Relaxed structures from a DFT study of a vacancy of Ge in free-standing monolayer GeS (puckered)

They can include metastable forms and reference structures, such as a clean host or a free molecule. Learned potentials proposed many of the starting structures, and made any amorphous part.

A slab (Ge49S50, charge +2), relaxed in r2SCAN+rVV10:
99
Lattice="17.6653 0 0 0 23.0312 0 0 0 19" pbc="T T F"
S 5.373 21.477 7.78
S 15.823 21.479 7.78
Ge 10.598 0.045 8.003
Ge 7.227 0.103 7.966
Ge 13.97 0.103 7.966
Ge 3.536 18.225 7.983
Ge 17.661 18.225 7.982
Ge 7.062 18.377 8.212
Ge 14.133 18.377 8.211
Ge 10.598 18.449 8.313
S 8.876 21.429 8.321
S 12.321 21.43 8.32
S 1.765 21.565 8.299
Ge 0.028 0.204 8.352
Ge 3.506 0.199 8.351
Ge 10.597 4.717 8.363
Ge 3.534 13.661 8.431
Ge 17.661 13.661 8.431
S 8.814 3.055 8.53
S 12.381 3.054 8.529
Ge 6.914 4.539 8.471
Ge 14.281 4.539 8.469
Ge 7.013 9.047 8.537
Ge 10.598 9.023 8.524
Ge 14.182 9.048 8.537
Ge 7.077 13.682 8.47
Ge 10.598 13.699 8.492
Ge 14.119 13.682 8.471
S 1.766 16.728 8.542
Ge 0.245 4.113 8.645
Ge 3.285 4.111 8.645
Ge 0.04 9.03 8.568
Ge 3.491 9.03 8.568
S 5.333 16.763 8.561
S 15.863 16.764 8.561
S 5.257 2.722 8.761
S 15.939 2.723 8.757
S 8.793 7.428 8.832
S 12.402 7.428 8.832
S 1.765 12.098 8.83
S 5.305 12.104 8.837
S 15.89 12.104 8.838
S 8.802 16.885 8.755
S 12.395 16.884 8.755
S 1.765 7.415 8.927
S 5.262 7.436 8.87
S 15.933 7.437 8.869
S 8.846 12.106 8.858
S 12.35 12.106 8.858
S 1.763 2.397 9.392
Ge 5.155 20.82 9.878
Ge 16.042 20.822 9.878
S 3.558 19.272 10.223
S 17.638 19.273 10.222
S 10.598 0.667 10.34
S 7.223 0.519 10.354
S 13.974 0.521 10.354
S 10.6 19.292 10.544
S 6.897 19.558 10.531
S 14.298 19.561 10.531
Ge 1.765 20.923 10.598
S 10.597 5.119 10.728
S 0.002 14.538 10.708
S 3.528 14.538 10.708
S 7.053 14.529 10.75
Ge 8.888 21.026 10.7
Ge 12.309 21.029 10.699
S 4.119 22.681 10.714
S 17.078 22.683 10.713
Ge 8.862 2.244 10.771
Ge 12.334 2.244 10.771
S 7.026 5.069 10.799
S 14.169 5.068 10.798
S 10.598 9.73 10.826
S 7.056 9.77 10.841
S 14.139 9.77 10.841
S 14.143 14.529 10.75
S 10.598 14.566 10.774
S -0.001 5.023 10.87
S 3.53 5.022 10.87
S 0.003 9.797 10.866
S 3.527 9.798 10.866
Ge 1.765 16.131 10.921
Ge 5.293 16.14 10.938
Ge 15.903 16.141 10.938
Ge 5.379 1.863 10.965
Ge 15.818 1.865 10.963
Ge 8.798 6.699 11.123
Ge 12.397 6.698 11.122
Ge 8.808 16.135 11.077
Ge 12.388 16.135 11.077
Ge 1.765 6.615 11.22
Ge 5.243 6.673 11.16
Ge 15.951 6.673 11.159
Ge 8.838 11.349 11.16
Ge 12.357 11.349 11.16
Ge 1.765 11.403 11.16
Ge 5.298 11.389 11.159
Ge 15.898 11.389 11.159

A slab (Ge49S50, charge +2), relaxed in r2SCAN+rVV10:
99
Lattice="17.6653 0 0 0 23.0312 0 0 0 19" pbc="T T F"
Ge 0.079 22.928 7.813
S 5.377 21.424 7.966
Ge 10.793 0.016 8.149
Ge 14.259 0.002 8.118
Ge 7.301 0.086 8.108
Ge 0.005 4.698 8.228
Ge 14.042 4.77 8.248
Ge 3.517 18.219 8.18
Ge 17.642 18.229 8.228
S 15.861 3.17 8.348
Ge 10.571 4.642 8.339
Ge 14.139 18.294 8.293
S 1.804 21.313 8.292
Ge 7.056 18.391 8.386
Ge 10.61 18.41 8.392
S 8.966 21.442 8.446
Ge 3.525 22.985 8.421
S 12.378 3.045 8.51
Ge 6.941 4.452 8.499
Ge 7.004 9.037 8.539
Ge 0.029 9.149 8.476
Ge 3.555 9.091 8.529
Ge 10.515 9.104 8.515
Ge 14.09 9.178 8.465
Ge 0.006 13.695 8.468
Ge 3.557 13.679 8.494
Ge 7.061 13.698 8.543
Ge 10.546 13.715 8.531
Ge 14.091 13.714 8.487
S 12.506 21.416 8.499
S 16.029 21.448 8.506
S 1.471 2.762 8.564
S 8.827 2.956 8.601
Ge 3.411 4.269 8.669
S 15.884 7.564 8.715
S 1.793 16.682 8.662
S 15.881 16.66 8.655
S 12.335 16.772 8.749
S 5.197 2.694 8.845
S 5.251 7.404 8.845
S 8.773 7.434 8.817
S 1.781 7.504 8.804
S 12.327 7.54 8.769
S 1.78 12.102 8.828
S 15.881 12.123 8.817
S 5.331 16.791 8.757
S 5.312 12.094 8.87
S 8.804 12.099 8.888
S 12.312 12.121 8.851
S 8.786 16.892 8.881
S 0.599 1.275 9.837
Ge 5.15 20.783 10.095
S 14.356 0.766 10.388
S 7.283 0.513 10.483
S 10.778 0.668 10.472
S 0.015 19.041 10.493
S 3.506 19.29 10.468
Ge 16.087 2.462 10.599
S 14.132 5.201 10.616
S 17.637 5.188 10.584
S 14.202 19.145 10.564
S 10.638 19.27 10.637
Ge 1.602 20.812 10.634
S 10.594 5.144 10.693
S 6.927 19.573 10.713
Ge 12.532 2.321 10.795
S 7.022 5.053 10.806
S 7.034 9.731 10.848
S 3.523 9.774 10.838
S 10.563 9.751 10.833
S 14.112 9.796 10.789
S 17.653 9.797 10.791
S 0.009 14.468 10.764
S 3.544 14.459 10.791
S 7.051 14.483 10.845
S 10.57 14.508 10.826
S 14.111 14.475 10.779
Ge 15.982 20.705 10.83
Ge 12.494 20.817 10.847
Ge 8.988 21.031 10.816
S 4.107 22.666 10.829
Ge 8.991 2.215 10.872
S 3.458 5.039 10.866
Ge 15.894 6.812 10.995
Ge 1.774 16.062 11.023
Ge 15.893 16.081 11.008
Ge 5.408 1.816 11.067
Ge 1.724 6.748 11.079
Ge 5.255 6.668 11.131
Ge 8.801 6.705 11.103
Ge 12.352 6.78 11.052
Ge 1.761 11.392 11.136
Ge 12.328 11.379 11.147
Ge 15.883 11.407 11.12
Ge 5.284 16.068 11.102
Ge 12.363 16.107 11.079
Ge 8.795 11.344 11.185
Ge 5.293 11.362 11.178
Ge 8.808 16.082 11.187

A slab (Ge49S50, charge +2), relaxed in r2SCAN+rVV10:
99
Lattice="17.6653 0 0 0 23.0312 0 0 0 19" pbc="T T F"
S 1.962 3.483 7.802
S 15.884 3.192 8.082
Ge 13.966 4.784 8.143
Ge 0.204 5.03 8.112
Ge 14.109 22.823 8.112
Ge 0.061 22.939 8.158
Ge 10.483 4.699 8.289
Ge 10.599 22.959 8.288
Ge 3.562 0.071 8.355
S 12.289 3.08 8.417
Ge 7.07 4.786 8.427
Ge 7.107 22.985 8.428
Ge 0.036 9.131 8.489
Ge 3.514 9.095 8.498
Ge 7.009 9.154 8.524
Ge 10.599 9.224 8.504
Ge 14.131 9.221 8.485
Ge 0.016 13.726 8.542
Ge 14.147 13.724 8.534
Ge 0.033 18.323 8.476
Ge 10.614 18.318 8.492
Ge 14.145 18.297 8.461
Ge 3.54 18.352 8.531
Ge 7.056 18.366 8.527
Ge 3.539 13.724 8.569
Ge 7.055 13.708 8.569
Ge 10.578 13.713 8.556
S 15.922 21.373 8.594
S 8.766 3.065 8.653
S 12.375 7.58 8.738
S 15.89 7.562 8.717
S 8.863 21.357 8.719
S 12.382 21.359 8.685
S 5.47 2.982 8.778
S 1.762 7.421 8.788
S 5.254 7.461 8.782
S 8.827 7.594 8.769
S 15.916 12.109 8.843
S 12.378 16.711 8.831
S 15.931 16.74 8.833
S 1.824 21.512 8.805
S 5.25 21.502 8.825
S 1.775 12.116 8.866
S 5.29 12.1 8.885
S 8.815 12.086 8.882
S 12.366 12.125 8.858
S 1.787 16.745 8.864
S 5.3 16.768 8.89
S 8.821 16.771 8.875
Ge 3.346 3.373 9.453
Ge 15.934 1.98 9.866
S 0.058 1.002 10.407
S 14.148 0.921 10.516
S 0.006 5.045 10.488
S 14.164 5.109 10.498
S 10.685 0.777 10.555
S 3.419 1.341 10.558
S 10.606 5.262 10.642
S 7.206 0.593 10.746
Ge 12.299 2.551 10.736
S 14.174 19.109 10.749
S 7.09 5.31 10.772
S 3.506 9.74 10.807
S 0.006 9.755 10.803
S 10.613 9.793 10.835
S 14.14 9.797 10.811
S 14.151 14.424 10.842
S 3.522 19.14 10.83
S 10.642 19.099 10.786
S 0.013 19.157 10.767
S 7.061 19.179 10.82
Ge 15.923 6.698 10.943
S 7.033 9.743 10.852
S 0.009 14.426 10.851
S 3.537 14.433 10.877
S 7.065 14.427 10.872
S 10.595 14.428 10.858
Ge 8.904 2.317 10.959
S 3.472 5.015 10.989
Ge 12.426 6.786 11.001
Ge 12.405 20.685 11.046
Ge 15.91 20.751 10.972
Ge 5.615 2.284 11.146
Ge 1.674 6.667 11.066
Ge 5.259 6.8 11.058
Ge 8.885 6.926 11.07
Ge 15.92 11.393 11.139
Ge 12.378 16.028 11.148
Ge 1.77 20.736 11.131
Ge 8.884 20.737 11.065
Ge 5.28 20.751 11.141
Ge 1.76 11.371 11.154
Ge 5.263 11.359 11.175
Ge 8.815 11.375 11.179
Ge 12.381 11.418 11.16
Ge 1.768 16.034 11.179
Ge 5.302 16.037 11.198
Ge 8.83 16.036 11.185
Ge 15.914 16.033 11.154

A slab (Ge49S50, charge +2, net moment 2 μB), relaxed in r2SCAN+rVV10:
99
Lattice="17.6653 0 0 0 23.0312 0 0 0 19" pbc="T T F"
S 1.888 3.347 7.836
Ge 0.015 4.801 8.141
Ge 14.065 4.628 8.22
Ge 14.118 22.922 8.235
S 15.895 3.028 8.345
Ge 10.559 4.628 8.334
Ge 10.587 22.926 8.301
Ge 0.008 0.05 8.352
Ge 3.545 0.06 8.359
Ge 7.091 4.755 8.413
Ge 10.598 18.324 8.448
Ge 14.141 18.344 8.431
Ge 7.088 22.967 8.42
S 12.321 3.007 8.549
Ge 0.033 9.122 8.453
Ge 3.509 9.102 8.462
Ge 7.012 9.135 8.479
Ge 10.607 9.208 8.455
Ge 14.147 9.198 8.451
Ge 7.051 13.739 8.534
Ge 10.582 13.74 8.521
Ge 0.013 13.76 8.507
Ge 3.531 13.755 8.529
Ge 14.148 13.756 8.502
Ge 0.028 18.378 8.454
Ge 3.535 18.371 8.497
Ge 7.043 18.354 8.487
S 15.908 21.398 8.623
S 8.792 3.049 8.69
S 1.772 7.456 8.748
S 12.375 7.593 8.729
S 15.895 7.558 8.723
S 8.832 21.334 8.717
S 12.36 21.354 8.68
S 5.46 2.978 8.757
S 5.257 7.466 8.754
S 8.835 7.593 8.753
S 5.29 12.141 8.848
S 8.816 12.131 8.849
S 1.769 12.152 8.828
S 12.368 12.164 8.832
S 15.911 12.153 8.816
S 12.371 16.741 8.806
S 1.776 16.776 8.838
S 8.811 16.767 8.842
S 15.926 16.785 8.814
S 1.81 21.533 8.794
S 5.245 21.489 8.831
S 5.289 16.766 8.856
Ge 3.32 3.345 9.44
Ge 15.952 2.155 10.463
S 0.003 5.07 10.523
S 10.643 0.694 10.585
S 14.118 0.748 10.555
S 0.027 0.826 10.594
S 3.434 1.33 10.57
S 14.147 5.156 10.569
S 7.19 0.582 10.734
S 10.615 5.28 10.665
S 10.617 19.085 10.737
S 14.158 19.129 10.71
S 0.013 19.192 10.736
S 7.094 5.309 10.75
S 0.007 9.794 10.767
S 3.514 9.783 10.773
S 7.037 9.778 10.8
S 10.61 9.828 10.782
S 14.143 9.831 10.774
S 0.002 14.466 10.813
S 3.527 14.459 10.838
S 7.06 14.453 10.836
S 10.595 14.461 10.819
S 14.146 14.47 10.803
S 3.519 19.131 10.792
S 7.05 19.139 10.781
Ge 12.35 2.358 10.863
S 3.461 5.019 10.948
Ge 8.91 2.267 10.988
Ge 1.679 6.693 11.019
Ge 15.926 6.711 10.972
Ge 5.249 6.782 11.029
Ge 12.426 6.81 11.005
Ge 8.861 20.698 11.046
Ge 12.381 20.691 11.012
Ge 15.9 20.797 10.96
Ge 5.609 2.286 11.123
Ge 8.888 6.917 11.057
Ge 1.761 11.399 11.12
Ge 5.267 11.387 11.138
Ge 8.813 11.391 11.141
Ge 12.382 11.43 11.13
Ge 15.923 11.416 11.112
Ge 1.763 16.068 11.148
Ge 12.374 16.062 11.117
Ge 15.913 16.076 11.125
Ge 5.276 20.718 11.127
Ge 1.777 20.769 11.092
Ge 5.291 16.054 11.164
Ge 8.824 16.052 11.151

A slab (Ge49S50), relaxed in r2SCAN+rVV10:
99
Lattice="17.6653 0 0 0 23.0312 0 0 0 19" pbc="T T F"
S 1.862 3.359 7.881
Ge 17.546 4.689 8.274
Ge 10.579 22.905 8.345
Ge 14.106 22.925 8.334
Ge 3.529 0.046 8.37
Ge 14.151 4.521 8.37
Ge 10.636 4.591 8.423
Ge 7.086 22.956 8.447
Ge 17.635 0.09 8.512
Ge 7.137 4.74 8.457
Ge 0.025 9.122 8.487
Ge 3.514 9.099 8.485
Ge 7.025 9.123 8.507
Ge 10.62 9.215 8.49
Ge 14.151 9.203 8.497
Ge 7.048 13.747 8.529
Ge 0.009 13.775 8.519
Ge 3.527 13.76 8.532
Ge 10.582 13.759 8.524
Ge 14.151 13.781 8.514
Ge 7.034 18.346 8.486
Ge 10.583 18.333 8.457
Ge 0.027 18.437 8.497
Ge 3.537 18.382 8.508
Ge 14.13 18.398 8.471
S 15.891 21.355 8.642
S 12.358 2.949 8.671
S 15.912 2.939 8.655
S 8.822 3.026 8.723
S 8.806 21.305 8.707
S 12.322 21.305 8.667
S 5.461 2.979 8.757
S 1.777 7.465 8.754
S 5.261 7.455 8.77
S 8.85 7.584 8.772
S 12.378 7.6 8.758
S 15.896 7.565 8.769
S 5.284 12.138 8.83
S 8.814 12.131 8.826
S 1.764 12.153 8.823
S 12.375 12.175 8.821
S 15.913 12.16 8.817
S 5.279 16.744 8.816
S 8.794 16.742 8.799
S 12.366 16.744 8.773
S 1.768 16.794 8.823
S 15.93 16.824 8.81
S 1.817 21.509 8.765
S 5.243 21.479 8.824
Ge 3.317 3.329 9.454
S 10.613 0.624 10.638
S 14.104 0.595 10.62
S 3.433 1.321 10.587
S 0.014 5.122 10.631
S 0.006 0.646 10.739
S 14.133 5.214 10.692
S 10.63 5.272 10.739
S 10.586 19.043 10.744
S 14.136 19.124 10.743
S 7.178 0.566 10.758
S 7.108 5.295 10.786
S 0.012 9.811 10.793
S 3.519 9.796 10.784
S 7.038 9.787 10.812
S 10.61 9.856 10.805
S 14.143 9.857 10.811
S 7.052 14.445 10.826
S 0 14.485 10.814
S 3.52 14.462 10.83
S 10.59 14.465 10.816
S 14.149 14.494 10.805
S 3.526 19.11 10.793
S 7.033 19.098 10.78
S 0.028 19.221 10.772
Ge 8.924 2.237 11.009
Ge 12.407 2.202 10.961
Ge 15.966 2.159 10.986
S 3.466 5.015 10.959
Ge 1.707 6.722 11.023
Ge 5.256 6.763 11.036
Ge 15.919 6.753 11.038
Ge 12.418 6.851 11.047
Ge 8.843 20.667 11.03
Ge 12.347 20.691 10.996
Ge 15.889 20.839 10.969
Ge 5.612 2.277 11.11
Ge 8.907 6.91 11.074
Ge 1.767 11.418 11.11
Ge 5.273 11.407 11.115
Ge 8.81 11.425 11.116
Ge 15.927 11.445 11.109
Ge 12.38 11.473 11.119
Ge 1.764 16.091 11.118
Ge 5.289 16.064 11.119
Ge 8.814 16.067 11.106
Ge 12.364 16.097 11.078
Ge 15.911 16.115 11.104
Ge 5.276 20.695 11.109
Ge 1.801 20.808 11.057

A slab (Ge49S50), relaxed in r2SCAN+rVV10:
99
Lattice="17.6653 0 0 0 23.0312 0 0 0 19" pbc="T T F"
Ge 3.584 0.019 8.046
Ge 17.613 0.019 8.047
Ge 7.114 22.959 7.963
Ge 10.6 22.96 7.998
Ge 14.084 22.959 7.965
Ge 7.069 18.337 8.08
Ge 10.599 18.287 8.06
Ge 14.129 18.338 8.081
Ge 0 18.38 8.073
Ge 3.533 18.379 8.072
S 5.34 21.346 8.16
S 15.859 21.346 8.163
S 1.766 21.443 8.175
Ge 10.6 4.609 8.305
Ge 0.01 9.073 8.341
Ge 3.524 9.074 8.341
Ge 7.056 9.12 8.344
Ge 10.599 9.136 8.346
Ge 14.144 9.119 8.344
Ge 0.008 13.753 8.271
Ge 3.525 13.753 8.27
Ge 7.053 13.76 8.267
Ge 10.6 13.77 8.274
Ge 14.146 13.76 8.268
S 8.859 21.326 8.251
S 12.34 21.326 8.252
Ge 7.022 4.582 8.356
Ge 14.177 4.583 8.358
S 8.817 16.705 8.444
S 12.381 16.705 8.445
S 8.822 2.998 8.52
S 12.377 2.998 8.521
Ge 0.063 4.47 8.457
Ge 3.471 4.472 8.454
S 1.766 16.796 8.475
S 5.279 16.766 8.459
S 15.919 16.767 8.46
S 5.273 2.962 8.632
S 15.926 2.962 8.635
S 1.767 12.151 8.613
S 5.287 12.155 8.605
S 8.827 12.166 8.596
S 12.372 12.166 8.597
S 15.912 12.155 8.605
S 1.767 7.469 8.731
S 5.299 7.505 8.704
S 8.83 7.536 8.679
S 12.369 7.536 8.679
S 15.9 7.504 8.706
S 1.768 2.953 8.756
S 0.006 0.467 10.325
S 3.526 0.467 10.323
S 7.11 0.507 10.295
S 14.088 0.507 10.297
S 10.599 0.558 10.328
S 7.047 19.138 10.337
S 10.599 19.062 10.322
S 14.151 19.137 10.338
S 0.008 19.242 10.322
S 3.526 19.241 10.321
S 0.01 14.526 10.543
S 3.523 14.526 10.543
S 7.047 14.517 10.544
S 14.151 14.517 10.545
Ge 5.3 20.847 10.481
Ge 15.899 20.847 10.483
Ge 1.767 20.881 10.473
S 10.599 5.203 10.638
S 0.004 9.85 10.618
S 3.53 9.851 10.619
S 7.063 9.875 10.629
S 10.599 9.885 10.632
S 14.136 9.874 10.629
S 10.599 14.511 10.555
Ge 8.846 20.697 10.577
Ge 12.352 20.696 10.579
S 3.543 5.232 10.74
S 7.069 5.208 10.679
S 14.129 5.208 10.681
S 17.657 5.232 10.742
Ge 8.822 2.111 10.752
Ge 12.376 2.111 10.753
Ge 1.767 16.148 10.795
Ge 5.29 16.148 10.784
Ge 8.825 16.136 10.777
Ge 12.373 16.136 10.777
Ge 15.909 16.148 10.785
Ge 5.234 1.936 10.856
Ge 15.964 1.935 10.859
Ge 1.767 11.455 10.913
Ge 5.29 11.47 10.908
Ge 8.828 11.493 10.904
Ge 12.371 11.493 10.905
Ge 15.909 11.47 10.909
Ge 1.768 6.805 11.037
Ge 5.317 6.819 11.01
Ge 8.839 6.809 10.979
Ge 12.359 6.809 10.98
Ge 15.883 6.819 11.012

A slab (Ge49S50, charge +1, net moment 1 μB), relaxed in r2SCAN+rVV10:
99
Lattice="17.6653 0 0 0 23.0312 0 0 0 19" pbc="T T F"
S 1.894 3.343 7.834
Ge 0.006 4.778 8.137
Ge 14.062 4.609 8.214
Ge 10.56 4.621 8.329
Ge 14.118 22.919 8.296
Ge 0.006 0.043 8.408
Ge 3.543 0.05 8.404
S 15.895 3.013 8.371
Ge 7.101 4.745 8.41
Ge 0.032 9.112 8.412
Ge 3.511 9.094 8.421
Ge 7.015 9.134 8.44
Ge 10.611 9.212 8.421
Ge 14.145 9.195 8.415
Ge 10.59 22.93 8.359
S 12.32 2.987 8.546
Ge 7.053 13.745 8.502
Ge 10.581 13.75 8.492
Ge 0.012 13.764 8.48
Ge 3.533 13.758 8.502
Ge 14.148 13.765 8.475
Ge 0.027 18.401 8.505
Ge 3.535 18.391 8.54
Ge 7.044 18.381 8.529
Ge 10.6 18.352 8.495
Ge 14.138 18.37 8.483
Ge 7.094 22.963 8.471
S 8.793 3.029 8.687
S 1.774 7.443 8.7
S 5.257 7.455 8.705
S 15.895 7.545 8.679
S 8.837 7.585 8.698
S 12.376 7.581 8.68
S 12.364 21.353 8.734
S 15.91 21.394 8.683
S 5.458 2.968 8.754
S 1.769 12.145 8.777
S 5.289 12.133 8.794
S 8.815 12.12 8.79
S 15.914 12.146 8.763
S 12.37 12.158 8.773
S 12.373 16.749 8.8
S 1.776 16.787 8.839
S 8.81 16.778 8.834
S 15.928 16.798 8.816
S 8.835 21.328 8.756
S 1.806 21.527 8.849
S 5.287 16.777 8.851
S 5.245 21.484 8.87
Ge 3.322 3.339 9.443
Ge 15.952 2.172 10.505
S 0.007 5.078 10.507
S 14.146 5.164 10.548
S 10.642 0.703 10.638
S 0.031 0.846 10.638
S 14.121 0.765 10.606
S 3.436 1.34 10.599
S 7.096 5.321 10.736
S 10.614 5.284 10.651
S 0.008 9.784 10.717
S 3.514 9.775 10.724
S 10.612 9.824 10.743
S 14.145 9.824 10.731
S 7.189 0.59 10.78
S 7.035 9.768 10.756
S 0.003 14.444 10.791
S 3.527 14.437 10.814
S 7.059 14.43 10.81
S 10.594 14.436 10.797
S 14.149 14.446 10.783
S 3.521 19.117 10.844
S 7.047 19.128 10.834
S 10.615 19.067 10.796
S 14.156 19.11 10.774
S 0.014 19.177 10.798
Ge 12.347 2.381 10.867
S 3.463 5.033 10.928
Ge 15.922 6.726 10.931
Ge 8.909 2.292 10.995
Ge 1.684 6.71 10.974
Ge 5.253 6.801 10.983
Ge 12.421 6.832 10.963
Ge 8.894 6.941 11.007
Ge 15.895 20.781 11.02
Ge 5.618 2.305 11.126
Ge 1.761 11.395 11.061
Ge 5.269 11.387 11.078
Ge 8.813 11.398 11.079
Ge 12.383 11.44 11.068
Ge 15.923 11.416 11.051
Ge 1.764 16.046 11.133
Ge 5.294 16.036 11.144
Ge 8.824 16.038 11.13
Ge 12.372 16.045 11.1
Ge 15.911 16.056 11.113
Ge 8.862 20.694 11.087
Ge 12.375 20.682 11.068
Ge 1.782 20.755 11.145
Ge 5.278 20.713 11.166

A slab (Ge49S50, charge +2), relaxed in HSE06:
99
Lattice="17.7165 0 0 0 23.2662 0 0 0 19" pbc="T T F"
Ge 0.102 23.203 7.797
S 5.401 21.722 7.963
Ge 14.322 0.067 8.113
Ge 7.336 0.152 8.12
Ge 3.539 18.407 8.128
Ge 10.844 0.084 8.152
Ge 17.705 18.43 8.179
Ge 14.184 18.498 8.238
Ge -0.001 4.805 8.255
Ge 14.064 4.884 8.298
Ge 10.644 18.626 8.349
S 1.826 21.593 8.297
S 15.896 3.288 8.359
Ge 10.587 4.734 8.396
Ge 0.006 13.821 8.447
Ge 7.08 18.594 8.351
S 9.012 21.742 8.42
S 12.406 3.144 8.544
Ge 0.029 9.251 8.517
Ge 14.123 9.278 8.507
Ge 3.567 13.801 8.475
Ge 7.08 13.821 8.525
Ge 10.578 13.838 8.508
Ge 14.134 13.844 8.466
S 12.563 21.715 8.474
S 16.09 21.74 8.495
Ge 3.547 23.264 8.466
S 1.451 2.835 8.561
S 8.846 3.03 8.646
Ge 6.942 4.508 8.571
Ge 7.02 9.133 8.589
Ge 3.569 9.186 8.574
Ge 10.539 9.202 8.561
S 1.805 16.881 8.624
S 15.933 16.868 8.608
Ge 3.439 4.336 8.715
S 5.356 16.99 8.729
S 12.372 16.985 8.708
S 12.356 7.64 8.828
S 15.926 7.669 8.763
S 1.783 12.233 8.837
S 15.926 12.258 8.826
S 5.209 2.736 8.936
S 5.268 7.503 8.912
S 8.796 7.535 8.881
S 1.785 7.607 8.856
S 5.327 12.225 8.884
S 8.831 12.232 8.901
S 12.352 12.256 8.862
S 8.818 17.11 8.86
S 0.593 1.366 9.802
Ge 5.174 21.012 10.064
S 14.41 0.84 10.383
S 0.024 19.268 10.437
S 3.533 19.512 10.402
S 7.329 0.541 10.5
S 10.824 0.715 10.481
S 14.252 19.381 10.499
Ge 16.132 2.552 10.596
S 17.68 5.274 10.617
S 10.686 19.527 10.578
Ge 1.629 21.026 10.627
S 14.168 5.291 10.668
S 0.008 14.655 10.72
S 14.156 14.67 10.735
S 6.96 19.824 10.665
Ge 12.576 2.378 10.813
S 10.619 5.229 10.75
S 14.152 9.931 10.819
S 17.701 9.932 10.822
S 3.553 14.638 10.753
S 7.076 14.663 10.808
S 10.608 14.694 10.78
Ge 16.039 20.924 10.798
Ge 12.549 21.06 10.805
Ge 9.03 21.289 10.779
Ge 9.031 2.255 10.901
S 3.457 5.117 10.912
S 7.042 5.136 10.868
S 3.53 9.91 10.87
S 7.054 9.87 10.884
S 10.594 9.891 10.865
S 4.152 22.867 10.859
Ge 15.939 6.903 11.037
Ge 1.78 16.241 10.982
Ge 12.401 16.296 11.032
Ge 15.943 16.273 10.957
Ge 5.44 1.798 11.133
Ge 1.722 6.829 11.123
Ge 12.38 6.868 11.107
Ge 15.928 11.546 11.133
Ge 5.3 16.241 11.07
Ge 5.26 6.742 11.192
Ge 8.822 6.791 11.162
Ge 1.763 11.531 11.151
Ge 5.306 11.5 11.196
Ge 8.82 11.485 11.203
Ge 12.365 11.519 11.162
Ge 8.84 16.255 11.157

A slab (Ge49S50, charge +1, net moment 1 μB), relaxed in HSE06:
99
Lattice="17.7165 0 0 0 23.2662 0 0 0 19" pbc="T T F"
S 1.918 3.456 7.815
Ge 14.112 4.695 8.243
Ge 0.019 4.874 8.169
Ge 14.15 23.122 8.231
Ge 10.592 4.712 8.341
Ge 10.615 23.154 8.296
Ge 17.703 0.021 8.376
Ge 3.546 0.06 8.366
S 15.948 3.087 8.376
Ge 7.123 4.836 8.421
Ge 7.104 23.203 8.422
S 12.358 3.073 8.525
Ge 0.032 9.23 8.52
Ge 3.52 9.204 8.519
Ge 7.039 9.253 8.539
Ge 10.644 9.324 8.516
Ge 14.188 9.309 8.516
Ge 0.02 18.545 8.498
Ge 3.54 18.537 8.533
Ge 7.06 18.523 8.513
Ge 10.621 18.497 8.481
Ge 14.171 18.515 8.474
Ge 0.009 13.881 8.574
Ge 3.54 13.871 8.592
Ge 7.07 13.858 8.587
Ge 10.61 13.864 8.576
Ge 14.185 13.881 8.564
S 15.943 21.6 8.637
S 5.486 3.039 8.733
S 8.817 3.115 8.663
S 8.848 21.564 8.704
S 12.386 21.568 8.68
S 1.773 7.555 8.788
S 5.28 7.571 8.783
S 8.863 7.694 8.77
S 12.415 7.691 8.756
S 15.945 7.655 8.757
S 12.4 16.905 8.828
S 15.968 16.952 8.85
S 5.251 21.73 8.839
S 1.811 21.769 8.824
S 8.839 12.241 8.9
S 1.771 12.267 8.895
S 5.302 12.252 8.906
S 12.404 12.277 8.884
S 15.957 12.27 8.881
S 1.776 16.943 8.876
S 5.297 16.931 8.882
S 8.829 16.929 8.861
Ge 3.354 3.407 9.418
S 14.141 0.772 10.532
S 3.451 1.405 10.545
Ge 15.979 2.147 10.454
S 0.008 5.143 10.54
S 10.667 0.73 10.563
S 17.712 0.818 10.61
S 14.185 5.226 10.581
S 7.21 0.622 10.723
S 10.647 5.34 10.672
S 14.182 19.322 10.741
Ge 12.375 2.403 10.825
S 7.12 5.375 10.756
S 0.006 9.89 10.83
S 3.525 9.875 10.824
S 10.64 9.924 10.841
S 14.183 9.927 10.835
S 3.528 19.337 10.814
S 7.064 19.348 10.792
S 10.632 19.289 10.756
S 0.006 19.394 10.765
Ge 8.937 2.317 10.949
S 3.482 5.068 10.934
S 7.059 9.873 10.858
S -0.001 14.617 10.866
S 3.535 14.608 10.885
S 7.077 14.599 10.876
S 10.621 14.607 10.862
S 14.181 14.62 10.853
Ge 1.696 6.749 11.037
Ge 5.274 6.849 11.038
Ge 15.968 6.782 10.987
Ge 12.457 6.886 11.017
Ge 8.878 20.921 11.032
Ge 12.399 20.898 11.015
Ge 15.925 20.993 10.974
Ge 5.64 2.341 11.091
Ge 8.923 6.991 11.059
Ge 12.399 16.224 11.136
Ge 5.293 20.927 11.13
Ge 1.778 20.965 11.115
Ge 1.769 11.496 11.173
Ge 5.285 11.487 11.184
Ge 8.84 11.502 11.183
Ge 12.415 11.541 11.173
Ge 15.965 11.521 11.165
Ge 1.767 16.222 11.179
Ge 5.308 16.21 11.185
Ge 8.846 16.212 11.166
Ge 15.95 16.234 11.155
